Relaxed structures from a DFT study of B on Se's site in free-standing monolayer InSe

They can include metastable forms and reference structures, such as a clean host or a free molecule. Learned potentials proposed many of the starting structures, and made any amorphous part.

A slab (BIn72Se71, charge +2, net moment 1 μB), relaxed in rev-vdW-DF2:
144
Lattice="24.2958 0 0 -12.1479 21.0408 0 0 0 21" pbc="T T F"
Se -0.137 2.184 7.269
Se 4.397 2.209 7.418
Se -10.022 19.721 7.565
Se -5.927 19.77 7.651
Se 8.194 2.346 7.784
In 2.11 3.225 7.844
Se -8.04 16.266 7.774
Se 12.119 16.295 7.78
Se -1.944 19.841 7.844
Se 12.23 2.341 7.919
Se 6.069 5.941 7.863
Se 10.161 5.859 7.906
Se 12.165 9.341 7.932
Se 8.09 9.364 7.95
Se -6.025 12.772 7.933
Se 10.105 12.832 7.899
Se 14.191 12.811 7.889
Se -3.98 16.279 7.856
Se 0.037 16.31 7.932
Se 4.043 16.334 7.948
Se 8.042 16.314 7.88
Se 9.978 19.798 7.85
Se 2.067 19.865 7.943
Se 6.067 19.878 7.933
Se 16.316 2.35 8.035
Se 14.228 5.838 7.976
Se 4 9.273 8.037
Se 16.241 9.311 7.983
Se -1.98 12.76 7.994
Se 2.024 12.77 8.027
Se 6.043 12.815 7.955
Se 18.291 5.817 8.068
Se -3.977 9.233 8.101
Se 0.052 9.199 8.122
Se 20.464 2.402 8.234
Se -1.918 5.685 8.267
In 12.214 20.895 8.705
In -7.984 20.906 8.837
In 6.186 3.555 9.029
In 14.202 17.422 8.993
In -3.998 21.017 9.048
In 10.107 17.43 9.115
In -6.027 17.477 9.058
In 10.184 3.506 9.169
In 8.159 7.025 9.207
In 12.183 7.014 9.231
In 10.143 10.517 9.221
In 14.193 10.5 9.228
In -8.069 13.973 9.163
In -4.022 13.98 9.22
In 8.088 13.994 9.209
In 12.155 13.987 9.151
In -1.998 17.511 9.166
In 2.029 17.522 9.235
In 6.064 17.524 9.216
In 0.028 21.034 9.198
In 14.229 3.502 9.264
Se 2.096 5.37 9.287
In 16.224 7 9.307
In -6.043 10.474 9.289
In 6.067 10.505 9.267
In 0.01 14.003 9.277
In 4.044 14.01 9.265
In 4.061 21.028 9.276
In 8.044 21.019 9.285
In -1.558 3.274 9.385
In 18.299 3.512 9.393
In 20.268 6.926 9.438
In -1.984 10.476 9.359
In 2.033 10.48 9.389
In 4.332 7.091 9.493
In -0.176 7.063 9.662
B -0.418 2.71 11.336
In 3.994 0.084 11.616
In -0.166 0.416 11.614
In 1.583 3.78 11.666
In 6.013 3.587 11.829
In 14.109 17.594 11.797
In 8.049 0.022 11.853
In -6.12 17.597 11.865
In 10.128 17.555 11.915
In 12.11 0.011 12.005
In 10.081 3.517 11.978
In 8.104 7.025 12.025
In 12.14 7.029 12.039
In 10.132 10.543 12.029
In 14.161 10.547 12.037
In -8.127 14.082 11.973
In -4.084 14.077 12.025
In 8.108 14.06 12.019
In 12.145 14.051 11.962
In 2.001 17.549 12.044
In 6.059 17.549 12.028
In -2.056 17.562 11.974
In 20.162 0.005 12.084
In 14.135 3.514 12.073
In 16.159 7.041 12.117
In 6.073 10.55 12.085
In 18.193 10.561 12.097
In -0.023 14.064 12.083
In 4.047 14.053 12.07
In 4.019 21.038 12.086
In 18.156 3.562 12.193
In 20.177 7.026 12.249
In -2.041 10.578 12.172
In 2.014 10.558 12.2
In 4.085 7.081 12.288
In -0.098 7.142 12.462
Se 3.721 2.505 12.689
In -1.963 3.471 12.783
Se -10.303 20.116 12.777
Se 10.257 20.005 13.043
Se -6.231 19.995 13.064
Se 7.964 2.348 13.152
Se 12.169 16.438 13.192
Se -8.172 16.496 13.157
Se -4.135 16.459 13.237
Se -2.125 19.917 13.231
Se 12.073 2.341 13.306
Se 6.123 5.773 13.348
Se 10.107 5.834 13.301
Se 8.108 9.354 13.323
Se 12.14 9.369 13.328
Se -6.121 12.938 13.319
Se 6.096 12.9 13.344
Se 10.141 12.898 13.294
Se 14.16 12.915 13.28
Se -0.052 16.421 13.326
Se 4.042 16.397 13.338
Se 8.137 16.427 13.28
Se 1.966 19.885 13.335
Se 16.137 2.326 13.402
Se 1.994 5.793 13.388
Se 14.13 5.85 13.368
Se -4.083 9.407 13.44
Se 16.164 9.393 13.376
Se -2.075 12.947 13.382
Se 2.017 12.928 13.398
Se 6.042 19.853 13.388
Se 20.131 2.282 13.532
Se 18.141 5.876 13.505
Se 4.071 9.428 13.496
Se -0.025 9.51 13.597
Se -2.122 5.933 13.731

A slab (BIn72Se71, charge +1), relaxed in rev-vdW-DF2:
144
Lattice="24.2958 0 0 -12.1479 21.0408 0 0 0 21" pbc="T T F"
Se -0.151 2.106 7.272
Se -10.04 19.7 7.346
Se 4.359 2.204 7.377
Se -5.958 19.778 7.587
Se 9.976 19.773 7.57
Se 8.178 2.348 7.704
Se -8.045 16.26 7.688
Se 12.124 16.299 7.676
Se 12.224 2.341 7.832
In 2.056 3.188 7.825
Se 6.056 5.931 7.802
Se 10.155 5.856 7.825
Se 12.165 9.336 7.843
Se -6.023 12.761 7.847
Se 10.105 12.824 7.793
Se 14.191 12.805 7.788
Se -3.984 16.273 7.766
Se 0.027 16.303 7.843
Se 4.029 16.321 7.839
Se 8.033 16.295 7.762
Se -1.96 19.84 7.756
Se 2.06 19.862 7.846
Se 6.062 19.875 7.825
Se 16.318 2.351 7.94
Se 14.232 5.836 7.894
Se 16.245 9.304 7.902
Se 8.084 9.356 7.869
Se -1.983 12.744 7.92
Se 2.015 12.754 7.949
Se 6.034 12.8 7.86
Se 18.306 5.809 8.008
Se -3.972 9.213 8.044
Se 3.991 9.26 7.971
Se 0.05 9.169 8.083
Se 20.487 2.4 8.173
Se -1.907 5.647 8.241
In 12.203 20.725 8.742
In -8.09 20.859 8.735
In 14.197 17.485 8.871
In 6.159 3.537 8.962
In 12.153 14.003 9.039
In -6.038 17.474 8.966
In 10.094 17.495 8.953
In -4.021 21.016 8.963
In 10.173 3.498 9.083
In 8.149 7.017 9.129
In 12.183 7.01 9.143
In 10.141 10.52 9.126
In 14.193 10.503 9.134
In -4.027 13.976 9.134
In 8.087 13.993 9.099
In 16.222 13.974 9.068
In -2.008 17.508 9.075
In 2.028 17.518 9.133
In 6.064 17.518 9.091
In 0.022 21.028 9.103
In 8.134 20.959 9.116
In 14.233 3.494 9.174
Se 2.093 5.357 9.248
In 16.234 6.992 9.228
In -6.04 10.468 9.21
In 6.06 10.499 9.186
In 0.005 13.997 9.192
In 4.041 14.005 9.167
In 4.071 21.023 9.17
In 18.316 3.484 9.314
In -1.984 10.463 9.297
In 2.028 10.469 9.325
In -1.524 3.216 9.383
In 20.29 6.901 9.388
In 4.311 7.073 9.432
In -0.173 7.026 9.632
B -0.408 2.675 11.361
In 3.934 0.059 11.527
In -0.128 0.374 11.477
In 1.563 3.781 11.661
In -10.193 17.683 11.683
In 8.042 0.023 11.765
In 6.002 3.579 11.761
In 12.145 14.075 11.845
In -6.128 17.598 11.77
In 10.134 17.624 11.761
In 12.112 0.007 11.908
In 10.078 3.514 11.89
In 8.099 7.025 11.946
In 12.141 7.029 11.949
In 10.132 10.553 11.933
In 14.161 10.555 11.942
In -8.136 14.094 11.872
In -4.09 14.082 11.939
In 8.115 14.072 11.905
In -2.061 17.564 11.882
In 2.007 17.552 11.94
In 6.068 17.557 11.901
In 8.081 21.036 11.927
In 16.181 0.001 11.977
In 14.142 3.508 11.981
In 16.167 7.038 12.036
In 6.072 10.557 12.002
In 18.19 10.568 12.015
In -0.024 14.067 11.997
In 4.052 14.061 11.972
In 18.169 3.551 12.11
In -2.042 10.58 12.107
In 2.016 10.561 12.134
In 20.191 7.025 12.2
In 4.078 7.087 12.228
In -0.105 7.138 12.434
Se 3.731 2.489 12.621
In -1.931 3.507 12.759
Se -10.288 20.118 12.816
Se -8.193 16.505 13.038
Se 12.161 16.464 13.042
Se -6.237 19.997 12.955
Se 10.27 20.001 12.987
Se 7.97 2.347 13.073
Se 8.154 16.443 13.135
Se -4.136 16.462 13.148
Se -2.122 19.917 13.138
Se 12.075 2.338 13.21
Se 10.11 5.834 13.212
Se 8.113 9.361 13.233
Se 12.139 9.372 13.23
Se -6.131 12.949 13.229
Se 6.104 12.914 13.244
Se 10.145 12.91 13.185
Se 14.15 12.924 13.177
Se -0.048 16.429 13.228
Se 4.052 16.408 13.229
Se 1.976 19.887 13.23
Se 6.073 19.866 13.241
Se 16.135 2.32 13.311
Se 6.127 5.775 13.275
Se 14.129 5.847 13.277
Se 16.158 9.396 13.288
Se 2.023 12.943 13.311
Se -2.078 12.959 13.3
Se 20.139 2.264 13.409
Se 2.007 5.821 13.366
Se 18.136 5.868 13.428
Se -4.095 9.422 13.37
Se 4.08 9.444 13.428
Se -0.023 9.529 13.536
Se -2.137 5.973 13.728

A slab (BIn72Se71, net moment 1 μB), relaxed in rev-vdW-DF2:
144
Lattice="24.2958 0 0 -12.1479 21.0408 0 0 0 21" pbc="T T F"
Se -9.997 19.73 7.445
Se 0.063 2.232 7.479
Se 4.196 2.293 7.567
Se 8.182 2.334 7.743
Se -8.046 16.28 7.737
Se 12.138 16.324 7.732
Se -5.974 19.811 7.663
Se 10.017 19.816 7.652
Se 10.157 5.847 7.829
Se 1.992 5.932 7.804
Se 6.09 5.872 7.761
Se 4.042 9.363 7.839
Se 8.102 9.356 7.827
Se 6.066 12.846 7.834
Se 10.117 12.839 7.812
Se 14.19 12.816 7.814
Se -3.999 16.309 7.794
Se 0.026 16.343 7.844
Se 8.067 16.334 7.8
Se 4.049 16.36 7.843
Se -1.961 19.854 7.797
Se 12.224 2.342 7.859
Se 14.225 5.836 7.907
Se -0.017 9.306 7.916
Se 12.167 9.335 7.851
Se 16.232 9.307 7.908
Se -6.034 12.78 7.857
Se -2.01 12.802 7.884
Se 2.021 12.837 7.861
Se 2.069 19.88 7.87
Se 6.083 19.891 7.868
Se 16.316 2.355 7.964
Se 18.29 5.807 8.002
Se -3.999 9.228 7.99
Se 20.475 2.396 8.184
Se -1.96 5.592 8.226
In 2.092 3.424 8.715
In -12.045 20.861 8.74
In -8.073 20.964 8.83
In -10.089 17.516 8.936
In 6.122 3.495 8.977
In -6.045 17.505 9.015
In 10.121 17.533 9.012
In -4.02 21.026 9.021
In 10.163 3.5 9.103
In 4.067 7.008 9.088
In 8.11 7.009 9.093
In 12.168 7.005 9.15
In 6.074 10.516 9.127
In 10.131 10.515 9.119
In 14.188 10.505 9.146
In -8.075 13.985 9.094
In -4.035 14.002 9.137
In 4.051 14.021 9.131
In 8.098 14.016 9.11
In 12.156 14.015 9.07
In -2.009 17.521 9.1
In 2.036 17.531 9.142
In 6.081 17.532 9.121
In 0.026 21.035 9.133
In 14.232 3.498 9.192
In 16.235 6.99 9.231
In -6.039 10.47 9.197
In -2.008 10.495 9.228
In 2.021 10.504 9.159
In 0.005 14.014 9.152
In 4.081 21.033 9.199
In 8.145 20.985 9.17
In 18.325 3.493 9.323
In -3.99 6.914 9.344
In 0.012 7.003 9.268
In -1.527 3.168 9.429
In -0.108 0.263 11.513
B -0.465 2.574 11.452
In 3.976 0.009 11.634
In 1.688 3.474 11.602
In -10.18 17.653 11.746
In 8.054 0.01 11.826
In 5.985 3.518 11.779
In -6.105 17.568 11.82
In 10.134 17.61 11.822
In 12.123 0.002 11.939
In 10.07 3.505 11.909
In 4.009 6.981 11.893
In 8.072 7.01 11.9
In 6.059 10.515 11.934
In 10.112 10.532 11.926
In 4.049 14.038 11.937
In -8.131 14.081 11.898
In -4.069 14.056 11.943
In 8.102 14.05 11.915
In 12.14 14.06 11.876
In -2.047 17.548 11.907
In 2.017 17.541 11.949
In 6.073 17.549 11.93
In 16.191 0.001 12.005
In 20.244 0.009 11.982
In 14.141 3.506 11.998
In 12.124 7.018 11.956
In 16.168 7.032 12.039
In -2.031 10.544 12.034
In 2.016 10.532 11.967
In 14.155 10.545 11.952
In -6.098 10.562 12.002
In -0.009 14.041 11.959
In 18.177 3.554 12.119
In 20.179 7.048 12.141
In -0.027 7.055 12.076
Se 3.81 2.369 12.849
In -1.925 3.53 12.816
Se -10.274 20.065 12.905
Se -6.185 19.936 13.046
Se 7.984 2.341 13.119
Se 1.997 5.689 13.119
Se 12.16 16.435 13.095
Se -8.174 16.473 13.092
Se 10.26 19.979 13.069
Se 12.078 2.338 13.232
Se 6.038 5.803 13.152
Se 10.08 5.837 13.209
Se 4.037 9.311 13.215
Se 8.088 9.341 13.207
Se 12.127 9.365 13.232
Se -6.117 12.932 13.234
Se 2.029 12.877 13.242
Se 6.081 12.864 13.213
Se 10.132 12.885 13.194
Se 14.151 12.906 13.199
Se -4.105 16.421 13.178
Se -0.027 16.391 13.225
Se 4.053 16.374 13.227
Se 8.143 16.413 13.17
Se -2.094 19.895 13.177
Se 16.137 2.326 13.327
Se 14.124 5.85 13.284
Se -4.082 9.429 13.343
Se 0.015 9.407 13.332
Se 16.164 9.394 13.285
Se -2.046 12.911 13.266
Se 1.989 19.872 13.251
Se 6.076 19.858 13.273
Se 18.153 5.881 13.423
Se 20.121 2.278 13.456
Se -2.057 6.054 13.555

A slab (BIn72Se71, charge -1), relaxed in rev-vdW-DF2:
144
Lattice="24.2958 0 0 -12.1479 21.0408 0 0 0 21" pbc="T T F"
Se 4.215 2.298 7.465
Se -10.006 19.748 7.467
Se 0.141 2.256 7.626
Se 8.191 2.338 7.744
Se 2.003 5.949 7.676
Se -8.053 16.285 7.744
Se 12.14 16.34 7.749
Se -5.991 19.824 7.686
Se 10.022 19.837 7.673
Se 10.167 5.847 7.815
Se 6.091 5.864 7.75
Se 12.175 9.336 7.845
Se 4.052 9.382 7.811
Se 8.109 9.358 7.808
Se 10.123 12.845 7.808
Se 14.192 12.819 7.815
Se 2.021 12.851 7.848
Se 6.072 12.859 7.822
Se -4.005 16.317 7.796
Se 8.074 16.347 7.811
Se 0.025 16.35 7.844
Se 4.054 16.371 7.847
Se -1.961 19.857 7.796
Se 12.236 2.342 7.86
Se 14.238 5.833 7.912
Se -0.016 9.312 7.904
Se 16.24 9.3 7.912
Se -6.034 12.78 7.861
Se -2.012 12.807 7.881
Se 2.075 19.886 7.88
Se 6.099 19.906 7.903
Se 16.337 2.357 7.987
Se 18.309 5.795 8.024
Se -3.996 9.221 7.989
Se 20.532 2.409 8.265
Se -1.943 5.561 8.265
In 4.052 -0.001 8.825
In 2.234 3.496 8.849
In -12.036 20.864 8.849
In 6.08 3.467 8.952
In 4.023 6.996 9.028
In -10.086 17.547 8.952
In -6.055 17.517 9.021
In 10.126 17.565 9.028
In -4.025 21.033 9.021
In 10.165 3.502 9.096
In 8.104 7.004 9.07
In 12.173 7.002 9.142
In 2.026 10.505 9.134
In 6.077 10.519 9.105
In 10.132 10.515 9.106
In 14.195 10.505 9.142
In -8.073 13.993 9.096
In -4.034 14.007 9.135
In 0.005 14.016 9.144
In 4.054 14.025 9.122
In 8.101 14.024 9.105
In 12.159 14.028 9.07
In -2.013 17.527 9.1
In 2.037 17.535 9.144
In 6.088 17.541 9.134
In 0.025 21.038 9.135
In 14.244 3.495 9.198
In 0.074 6.97 9.218
In 16.254 6.981 9.237
In -6.028 10.465 9.198
In -2.001 10.49 9.22
In 4.088 21.036 9.219
In 8.173 20.997 9.216
In 18.363 3.48 9.354
In -3.955 6.904 9.355
In -1.436 3.167 9.578
In 3.939 0.064 11.645
In -0.161 0.28 11.617
B -0.392 2.566 11.629
In 1.704 3.505 11.617
In 8.041 0.017 11.823
In 5.919 3.488 11.762
In 3.984 6.977 11.839
In -6.117 17.575 11.823
In 10.123 17.609 11.839
In -10.184 17.677 11.762
In 12.111 0.002 11.94
In 10.057 3.506 11.899
In 8.064 7.002 11.874
In 12.122 7.014 11.947
In 2.016 10.523 11.942
In 6.059 10.514 11.91
In 10.11 10.528 11.913
In 14.159 10.542 11.947
In 4.045 14.03 11.928
In 8.097 14.044 11.91
In -8.13 14.085 11.899
In -4.07 14.058 11.941
In 12.141 14.063 11.874
In 6.067 17.541 11.942
In -2.055 17.552 11.906
In 20.242 -0.002 12.035
In 14.134 3.502 12.002
In 0 7.019 12.036
In 16.18 7.024 12.044
In -2.029 10.535 12.025
In -6.089 10.556 12.002
In -0.011 14.037 11.951
In 2.01 17.539 11.95
In 4.035 21.038 12.024
In 18.18 3.537 12.149
In 20.199 7.034 12.15
In -1.928 3.455 12.919
Se -10.266 20.056 12.948
Se 3.819 2.369 12.95
Se -6.201 19.945 13.028
Se 7.971 2.353 13.098
Se 2.029 5.734 13.147
Se 6.026 5.804 13.099
Se 12.158 16.427 13.099
Se -8.176 16.468 13.099
Se 10.221 19.923 13.148
Se 12.066 2.339 13.23
Se 10.076 5.841 13.196
Se 4.044 9.312 13.178
Se 8.086 9.336 13.185
Se 12.127 9.364 13.221
Se -6.116 12.929 13.231
Se 2.024 12.869 13.228
Se 6.077 12.857 13.203
Se 10.131 12.877 13.185
Se 14.152 12.902 13.196
Se -4.11 16.422 13.177
Se -0.036 16.386 13.221
Se 4.04 16.361 13.228
Se 8.131 16.39 13.177
Se -2.104 19.896 13.177
Se 16.115 2.323 13.344
Se 14.122 5.851 13.282
Se -4.078 9.429 13.344
Se 0.018 9.391 13.298
Se 16.166 9.392 13.282
Se -2.046 12.907 13.258
Se 6.05 19.838 13.297
Se 1.972 19.866 13.257
Se 18.158 5.881 13.435
Se 20.069 2.25 13.531
Se -2.038 6.045 13.535
